Relaxed crystal structures

Pr3Al4Si6 (P-3m1), relaxed in r2SCAN:
{"group": "P-3m1", "cell": {"a": 4.185, "c": 18.188}, "sites": [["Pr", "1a", 0, 0, 0], ["Pr", "2c", 0, 0, 0.388], ["Al", "2d", "1/3", "2/3", 0.14], ["Al", "2d", "1/3", "2/3", 0.7565], ["Si", "2d", "1/3", "2/3", 0.2793], ["Si", "2d", "1/3", "2/3", 0.5029], ["Si", "2d", "1/3", "2/3", 0.8961]]}

CaAlSi (P63/mmc), no spin, relaxed in r2SCAN:
{"group": "P6_3/mmc", "cell": {"a": 4.195, "c": 17.386}, "sites": [["Ca", "2a", 0, 0, 0], ["Ca", "2b", 0, 0, 0.25], ["Al", "4f", "1/3", "2/3", 0.1403], ["Si", "4f", "1/3", "2/3", 0.6161]]}

Ca3Al2Si6 (P-3m1), relaxed in r2SCAN:
{"group": "P-3m1", "cell": {"a": 4.005, "c": 16.771}, "sites": [["Ca", "1a", 0, 0, 0], ["Ca", "2c", 0, 0, 0.2851], ["Si", "2d", "1/3", "2/3", 0.119], ["Si", "2d", "1/3", "2/3", 0.8335], ["Si", "2d", "1/3", "2/3", 0.3989], ["Al", "2d", "1/3", "2/3", 0.5532]]}

Ca4Al3Si3 (P-3m1), relaxed in r2SCAN:
{"group": "P-3m1", "cell": {"a": 4.172, "c": 33.176}, "sites": [["Ca", "2d", "1/3", "2/3", 0.051], ["Ca", "2d", "1/3", "2/3", 0.1845], ["Ca", "2d", "1/3", "2/3", 0.3168], ["Ca", "2d", "1/3", "2/3", 0.4488], ["Al", "2c", 0, 0, 0.1146], ["Si", "2d", "1/3", "2/3", 0.8805], ["Si", "2c", 0, 0, 0.2452], ["Al", "2d", "1/3", "2/3", 0.7427], ["Si", "2c", 0, 0, 0.3889], ["Al", "2d", "1/3", "2/3", 0.6239]]}

CaNi2Al4Si3 (P-3m1), relaxed in r2SCAN:
{"group": "P-3m1", "cell": {"a": 3.993, "c": 12.128}, "sites": [["Ca", "1b", 0, 0, 0.5], ["Si", "1a", 0, 0, 0], ["Ni", "2d", "1/3", "2/3", 0.0611], ["Al", "2d", "1/3", "2/3", 0.8626], ["Al", "2d", "1/3", "2/3", 0.2668], ["Si", "2d", "1/3", "2/3", 0.6575]]}

CaCo2Al4Si3 (P-3m1), relaxed in r2SCAN:
{"group": "P-3m1", "cell": {"a": 3.965, "c": 12.149}, "sites": [["Ca", "1b", 0, 0, 0.5], ["Si", "1a", 0, 0, 0], ["Co", "2d", "1/3", "2/3", 0.0567], ["Al", "2d", "1/3", "2/3", 0.8624], ["Al", "2d", "1/3", "2/3", 0.2627], ["Si", "2d", "1/3", "2/3", 0.6583]]}

Ca2Ni4Al9Si5 (P-3m1), relaxed in r2SCAN:
{"group": "P-3m1", "cell": {"a": 4.022, "c": 24.265}, "sites": [["Ca", "2c", 0, 0, 0.2506], ["Si", "1a", 0, 0, 0], ["Al", "1b", 0, 0, 0.5], ["Ni", "2d", "1/3", "2/3", 0.0305], ["Al", "2d", "1/3", "2/3", 0.9317], ["Al", "2d", "1/3", "2/3", 0.1335], ["Si", "2d", "1/3", "2/3", 0.8294], ["Si", "2d", "1/3", "2/3", 0.6707], ["Al", "2d", "1/3", "2/3", 0.3673], ["Al", "2d", "1/3", "2/3", 0.568], ["Ni", "2d", "1/3", "2/3", 0.4694]]}

CaCo2Al3Si4 (P-3m1), relaxed in r2SCAN:
{"group": "P-3m1", "cell": {"a": 3.922, "c": 12.356}, "sites": [["Ca", "1b", 0, 0, 0.5], ["Al", "1a", 0, 0, 0], ["Co", "2d", "1/3", "2/3", 0.0674], ["Al", "2d", "1/3", "2/3", 0.8719], ["Si", "2d", "1/3", "2/3", 0.2491], ["Si", "2d", "1/3", "2/3", 0.6634]]}

Ca2Co4Al9Si5 (P-3m1), relaxed in r2SCAN:
{"group": "P-3m1", "cell": {"a": 3.997, "c": 24.297}, "sites": [["Ca", "2c", 0, 0, 0.2498], ["Si", "1a", 0, 0, 0], ["Al", "1b", 0, 0, 0.5], ["Co", "2d", "1/3", "2/3", 0.0283], ["Al", "2d", "1/3", "2/3", 0.9316], ["Al", "2d", "1/3", "2/3", 0.1315], ["Si", "2d", "1/3", "2/3", 0.8298], ["Si", "2d", "1/3", "2/3", 0.671], ["Al", "2d", "1/3", "2/3", 0.3686], ["Al", "2d", "1/3", "2/3", 0.5681], ["Co", "2d", "1/3", "2/3", 0.4702]]}

Ca3Co2Al4Si7 (P-3m1), relaxed in r2SCAN:
{"group": "P-3m1", "cell": {"a": 3.932, "c": 22.001}, "sites": [["Si", "1a", 0, 0, 0], ["Co", "2d", "1/3", "2/3", 0.0319], ["Al", "2d", "1/3", "2/3", 0.924], ["Al", "2d", "1/3", "2/3", 0.1453], ["Si", "2d", "1/3", "2/3", 0.8103], ["Ca", "2c", 0, 0, 0.2756], ["Si", "2d", "1/3", "2/3", 0.37], ["Si", "2d", "1/3", "2/3", 0.5922], ["Ca", "1b", 0, 0, 0.5]]}

Ca4Co2Al4Si9 (P-3m1), relaxed in r2SCAN:
{"group": "P-3m1", "cell": {"a": 3.907, "c": 27.972}, "sites": [["Si", "1a", 0, 0, 0], ["Co", "2d", "1/3", "2/3", 0.0255], ["Al", "2d", "1/3", "2/3", 0.94], ["Al", "2d", "1/3", "2/3", 0.1146], ["Si", "2d", "1/3", "2/3", 0.8501], ["Ca", "2c", 0, 0, 0.2171], ["Si", "2d", "1/3", "2/3", 0.2957], ["Si", "2c", 0, 0, 0.3297], ["Ca", "2d", "1/3", "2/3", 0.4058], ["Si", "2d", "1/3", "2/3", 0.517]]}

CaNiAl4Si2 (P-3m1), relaxed in r2SCAN:
{"group": "P-3m1", "cell": {"a": 4.036, "c": 31.982}, "sites": [["Ca", "1a", 0, 0, 0], ["Si", "2d", "1/3", "2/3", 0.9399], ["Al", "2d", "1/3", "2/3", 0.0884], ["Al", "2d", "1/3", "2/3", 0.8602], ["Ni", "2d", "1/3", "2/3", 0.1644], ["Al", "2c", 0, 0, 0.1903], ["Al", "2d", "1/3", "2/3", 0.2393], ["Si", "2c", 0, 0, 0.271], ["Ca", "2d", "1/3", "2/3", 0.3369], ["Si", "2d", "1/3", "2/3", 0.6046], ["Al", "2c", 0, 0, 0.424], ["Al", "2d", "1/3", "2/3", 0.5246], ["Ni", "1b", 0, 0, 0.5]]}

CaPtAl4Si2 (P-3m1), relaxed in r2SCAN:
{"group": "P-3m1", "cell": {"a": 4.098, "c": 32.6}, "sites": [["Ca", "1a", 0, 0, 0], ["Si", "2d", "1/3", "2/3", 0.9416], ["Al", "2d", "1/3", "2/3", 0.0851], ["Al", "2d", "1/3", "2/3", 0.864], ["Pt", "2d", "1/3", "2/3", 0.1644], ["Al", "2c", 0, 0, 0.1943], ["Al", "2d", "1/3", "2/3", 0.2426], ["Si", "2c", 0, 0, 0.2724], ["Ca", "2d", "1/3", "2/3", 0.337], ["Si", "2d", "1/3", "2/3", 0.6061], ["Al", "2c", 0, 0, 0.4209], ["Al", "2d", "1/3", "2/3", 0.528], ["Pt", "1b", 0, 0, 0.5]]}

CaPtAl4Si2 (P-3m1), relaxed in PBEsol:
{"group": "P-3m1", "cell": {"a": 4.084, "c": 32.364}, "sites": [["Ca", "1a", 0, 0, 0], ["Si", "2d", "1/3", "2/3", 0.943], ["Al", "2d", "1/3", "2/3", 0.0843], ["Al", "2d", "1/3", "2/3", 0.8644], ["Pt", "2d", "1/3", "2/3", 0.1641], ["Al", "2c", 0, 0, 0.1942], ["Al", "2d", "1/3", "2/3", 0.2428], ["Si", "2c", 0, 0, 0.2735], ["Ca", "2d", "1/3", "2/3", 0.3371], ["Si", "2d", "1/3", "2/3", 0.6072], ["Al", "2c", 0, 0, 0.4204], ["Al", "2d", "1/3", "2/3", 0.5282], ["Pt", "1b", 0, 0, 0.5]]}

CaPtAl4Si2 (R-3m), relaxed in r2SCAN:
{"group": "R-3m", "cell": {"a": 4.114, "c": 32.047}, "sites": [["Pt", "3a", 0, 0, 0], ["Ca", "3b", 0, 0, 0.5], ["Al", "6c", 0, 0, 0.0805], ["Al", "6c", 0, 0, 0.3051], ["Si", "6c", 0, 0, 0.226]]}

CaPtAl4Si2 (P4/mmm), relaxed in r2SCAN:
{"group": "P4/mmm", "cell": {"a": 4.21, "c": 8.175}, "sites": [["Pt", "1a", 0, 0, 0], ["Ca", "1b", 0, 0, 0.5], ["Al", "4i", 0, 0.5, 0.1708], ["Si", "2h", 0.5, 0.5, 0.3573]]}
